Relaxed crystal structures

Mg30CoFeO32 (P4/mmm), relaxed in r2SCAN+U:
{"group": "P4/mmm", "cell": {"a": 8.419, "c": 8.431}, "sites": [["Mg", "1a", 0, 0, 0], ["Mg", "1c", 0.5, 0.5, 0], ["Mg", "2e", 0, 0.5, 0.5], ["Mg", "2f", 0, 0.5, 0], ["Mg", "4j", 0.25, 0.25, 0], ["Mg", "4k", 0.2493, 0.2493, 0.5], ["Mg", "8s", 0.25, 0, 0.25], ["Mg", "8t", 0.25, 0.5, 0.2495], ["Co", "1b", 0, 0, 0.5], ["Fe", "1d", 0.5, 0.5, 0.5], ["O", "2g", 0, 0, 0.2471], ["O", "2h", 0.5, 0.5, 0.2434], ["O", "4i", 0, 0.5, 0.2497], ["O", "4l", 0.25, 0, 0], ["O", "4m", 0.2526, 0, 0.5], ["O", "4n", 0.2491, 0.5, 0], ["O", "4o", 0.2466, 0.5, 0.5], ["O", "8r", 0.2499, 0.2499, 0.2505]]}

CoHf4(AsO4)6 (R-3), relaxed in r2SCAN+U:
{"group": "R-3", "cell": {"a": 9.209, "c": 21.624}, "sites": [["Co", "3a", 0, 0, 0], ["Hf", "6c", 0, 0, 0.1438], ["Hf", "6c", 0, 0, 0.6293], ["As", "18f", 0.2958, 0.0115, 0.2546], ["O", "18f", 0.1956, 0.0222, 0.1912], ["O", "18f", 0.0078, -0.1818, 0.683], ["O", "18f", 0.1768, 0.1484, 0.0728], ["O", "18f", -0.1784, -0.1929, 0.5779]]}

CoZr4(AsO4)6 (R-3), relaxed in r2SCAN+U:
{"group": "R-3", "cell": {"a": 9.252, "c": 21.693}, "sites": [["Co", "3a", 0, 0, 0], ["Zr", "6c", 0, 0, 0.1443], ["Zr", "6c", 0, 0, 0.6282], ["As", "18f", 0.2965, 0.0133, 0.2552], ["O", "18f", 0.1963, 0.0248, 0.1921], ["O", "18f", 0.0068, -0.1825, 0.6826], ["O", "18f", 0.1774, 0.1471, 0.0721], ["O", "18f", -0.1812, -0.1947, 0.5778]]}

Li10Co(AsO4)4 (Pm), relaxed in r2SCAN+U:
{"group": "Pm", "cell": {"a": 5.38, "b": 6.325, "c": 9.917, "beta": 90.13}, "sites": [["Co", "1b", 0.8466, 0.5, 0.4866], ["Li", "1b", 0.8242, 0.5, 1.0026], ["Li", "1a", 0.1632, 0, 0.7455], ["Li", "2c", 0.3358, 0.2424, 0.4918], ["Li", "2c", 0.327, 0.2379, 1.0015], ["Li", "2c", 0.6723, 0.2428, 0.2396], ["Li", "2c", 0.6626, 0.2502, 0.752], ["As", "1a", 0.8273, 0, 0], ["As", "1a", 0.8398, 0, 0.5061], ["As", "1b", 0.1862, 0.5, 0.2434], ["As", "1b", 0.1736, 0.5, 0.7517], ["O", "2c", 0.689, 0.2192, 0.4444], ["O", "2c", 0.679, 0.2215, 0.9423], ["O", "2c", 0.3333, 0.2835, 0.1918], ["O", "2c", 0.318, 0.2816, 0.6924], ["O", "1a", 0.1389, 0, 0.4671], ["O", "1a", 0.1224, 0, 0.9398], ["O", "1b", 0.8767, 0.5, 0.2068], ["O", "1b", 0.8724, 0.5, 0.6902], ["O", "1b", 0.1909, 0.5, 0.4202], ["O", "1b", 0.168, 0.5, 0.9211], ["O", "1a", 0.8113, 0, 0.1676], ["O", "1a", 0.8072, 0, 0.6751]]}

Rb2CoAs2O7 (P-421m), relaxed in r2SCAN+U:
{"group": "P-42_1m", "cell": {"a": 8.295, "c": 6.101}, "sites": [["Rb", "4e", 0.3367, 0.1633, 0.5094], ["Co", "2a", 0, 0, 0], ["As", "4e", 0.1407, 0.3593, 0.9605], ["O", "2c", 0.5, 0, 0.1474], ["O", "4e", 0.1407, 0.3593, 0.2301], ["O", "8f", 0.0793, 0.189, 0.8336]]}

CoZr4(AsO4)6 (Pc), relaxed in r2SCAN+U:
{"group": "Pn", "cell": {"a": 9.169, "b": 9.273, "c": 12.849, "beta": 90.6}, "sites": [["Co", "2a", 0.2146, 0.0243, 0.1833], ["Zr", "2a", 0.2502, 0.2245, 0.3919], ["Zr", "2a", 0.2537, 0.6964, 0.1166], ["Zr", "2a", 0.2439, 0.7765, 0.6208], ["Zr", "2a", 0.2499, 0.2747, 0.8785], ["As", "2a", 0.4694, -0.0004, 0.0084], ["As", "2a", 0.0283, 0.5015, 0.4893], ["As", "2a", 0.3878, 0.8573, 0.3574], ["As", "2a", 0.1097, 0.3494, 0.1408], ["As", "2a", 0.3984, 0.1251, 0.6472], ["As", "2a", 0.103, 0.626, 0.8547], ["O", "2a", 0.0822, 0.852, 0.164], ["O", "2a", 0.4283, 0.327, 0.3359], ["O", "2a", 0.0688, 0.1359, 0.8687], ["O", "2a", 0.4297, 0.6459, 0.6274], ["O", "2a", 0.3262, 0.9219, 0.0727], ["O", "2a", 0.1619, 0.4163, 0.4259], ["O", "2a", 0.3979, 0.1173, 0.9239], ["O", "2a", 0.1029, 0.6216, 0.57], ["O", "2a", 0.3371, 0.7474, 0.2603], ["O", "2a", 0.1602, 0.2221, 0.2316], ["O", "2a", 0.3075, 0.2348, 0.7257], ["O", "2a", 0.2049, 0.7225, 0.773], ["O", "2a", 0.0615, 0.1243, 0.4415], ["O", "2a", 0.4418, 0.6189, 0.0651], ["O", "2a", 0.0736, 0.9256, 0.6015], ["O", "2a", 0.4132, 0.4278, 0.9022], ["O", "2a", 0.303, 0.8172, 0.467], ["O", "2a", 0.1973, 0.2923, 0.0355], ["O", "2a", 0.3566, 0.1681, 0.5237], ["O", "2a", 0.1513, 0.6668, 0.9782], ["O", "2a", 0.3218, 0.0227, 0.3181], ["O", "2a", 0.1696, 0.5124, 0.1778], ["O", "2a", 0.3739, 0.9501, 0.6703], ["O", "2a", 0.1192, 0.4477, 0.8372]]}

CoZr4(AsO4)6 (P-1), relaxed in r2SCAN+U:
{"group": "P-1", "cell": {"a": 9.138, "b": 9.28, "c": 12.821, "alpha": 89.62, "beta": 90.68, "gamma": 89.99}, "sites": [["Co", "2i", 0.2107, 0.2728, 0.1858], ["Zr", "2i", 0.2512, 0.475, 0.3923], ["Zr", "2i", 0.2543, 0.9471, 0.117], ["Zr", "2i", 0.2475, 0.0271, 0.6187], ["Zr", "2i", 0.2544, 0.5267, 0.877], ["As", "2i", 0.4681, 0.2529, 0.0118], ["As", "2i", 0.027, 0.7493, 0.4945], ["As", "2i", 0.3925, 0.1069, 0.3563], ["As", "2i", 0.1149, 0.6024, 0.1385], ["As", "2i", 0.3977, 0.3734, 0.6485], ["As", "2i", 0.1028, 0.8789, 0.8549], ["O", "2i", 0.0819, 0.0988, 0.1643], ["O", "2i", 0.4288, 0.5771, 0.3302], ["O", "2i", 0.065, 0.3999, 0.8829], ["O", "2i", 0.4265, 0.8849, 0.6312], ["O", "2i", 0.3229, 0.1742, 0.0728], ["O", "2i", 0.1626, 0.6633, 0.4326], ["O", "2i", 0.4005, 0.3698, 0.925], ["O", "2i", 0.1016, 0.8721, 0.5733], ["O", "2i", 0.3438, 0.999, 0.2571], ["O", "2i", 0.1613, 0.4731, 0.229], ["O", "2i", 0.2893, 0.4706, 0.7258], ["O", "2i", 0.194, 0.9858, 0.7745], ["O", "2i", 0.0632, 0.3677, 0.4298], ["O", "2i", 0.4401, 0.8722, 0.0552], ["O", "2i", 0.0845, 0.1805, 0.5967], ["O", "2i", 0.4273, 0.6755, 0.8943], ["O", "2i", 0.3074, 0.0581, 0.4644], ["O", "2i", 0.2149, 0.5603, 0.0354], ["O", "2i", 0.3532, 0.4146, 0.5235], ["O", "2i", 0.1433, 0.92, 0.979], ["O", "2i", 0.3247, 0.2718, 0.3178], ["O", "2i", 0.1667, 0.7661, 0.1804], ["O", "2i", 0.3807, 0.1963, 0.6678], ["O", "2i", 0.1244, 0.7023, 0.8344]]}
